Relaxed surfaces of AlMg2OB4 (P-3m1)

Miller indices refer to the conventional cell with roughly a = 3.0 Å, c = 27.4 Å. A slab's termination, or an adsorbate's site, needn't be the most stable one. Unless it was free, the lattice is the bulk crystal's, which may come from another functional.

A (0001) slab (6 Al, 24 B, 12 Mg and 6 O atoms), relaxed in r2SCAN with the first 34 atoms held:
48
Lattice="3.0189 0 0 0 5.2289 0 0 0 41.7834" pbc="T T F"
B 1.509 0.871 12.085
B 0 1.743 12.085
B 0 3.486 12.085
B 1.509 4.357 12.085
Mg 0 0 13.871
Mg 1.509 2.614 13.871
B 1.509 0.871 15.652
B 0 1.743 15.662
B 0 3.486 15.652
B 1.509 4.357 15.662
Al 0 0 17.221
Al 1.509 2.614 17.221
B 1.509 0.871 18.812
B 0 1.743 18.777
B 0 3.486 18.812
B 1.509 4.357 18.777
Mg 0 0 20.59
Mg 1.509 2.614 20.59
O 0 1.743 21.836
O 1.509 4.357 21.836
Mg 1.509 0.871 23.04
Mg 0 3.486 23.04
O 0 0 24.247
O 1.509 2.614 24.247
Mg 0 1.743 25.455
Mg 1.509 4.357 25.455
O 1.509 0.871 26.659
O 0 3.486 26.659
Mg 0 0 27.905
Mg 1.509 2.614 27.905
B 1.509 0.871 29.718
B 0 1.743 29.683
B 0 3.486 29.718
B 1.509 4.357 29.683
Mg 0 5.227 7.254
B 1.509 0.89 8.95
B 1.509 4.337 8.949
B 0 1.75 8.953
B 0 3.478 8.954
Al 0 0 10.506
Al 1.509 2.614 10.475
Al 1.509 2.613 31.287
Al 0 5.226 31.317
B 1.509 0.859 32.842
B 0 3.502 32.839
B 1.509 4.36 32.847
B 0 1.718 32.852
Mg 1.509 2.611 34.527

A (0001) slab (3 Al, 12 B, 6 Mg and 3 O atoms), relaxed in r2SCAN with the first 15 atoms held:
24
Lattice="3.0189 0 0 -1.5094 2.6144 0 0 0 40.003" pbc="T T F"
B 1.509 0.871 12.085
B 0 1.743 12.085
Mg 0 0 13.871
B 1.509 0.871 15.652
B 0 1.743 15.662
Al 0 0 17.221
B 1.509 0.871 18.812
B 0 1.743 18.777
Mg 0 0 20.59
O 0 1.743 21.836
Mg 1.509 0.871 23.04
O 0 0 24.247
Mg 0 1.743 25.455
O 1.509 0.871 26.659
Mg 0 0 27.905
Mg 0 0 7.145
B 0 1.743 8.947
B 1.509 0.871 8.953
Al 0 0 10.519
B 1.509 0.871 29.733
B 0 1.743 29.683
Al 0 0 31.328
B 1.509 0.871 32.801
B 0 1.743 32.841
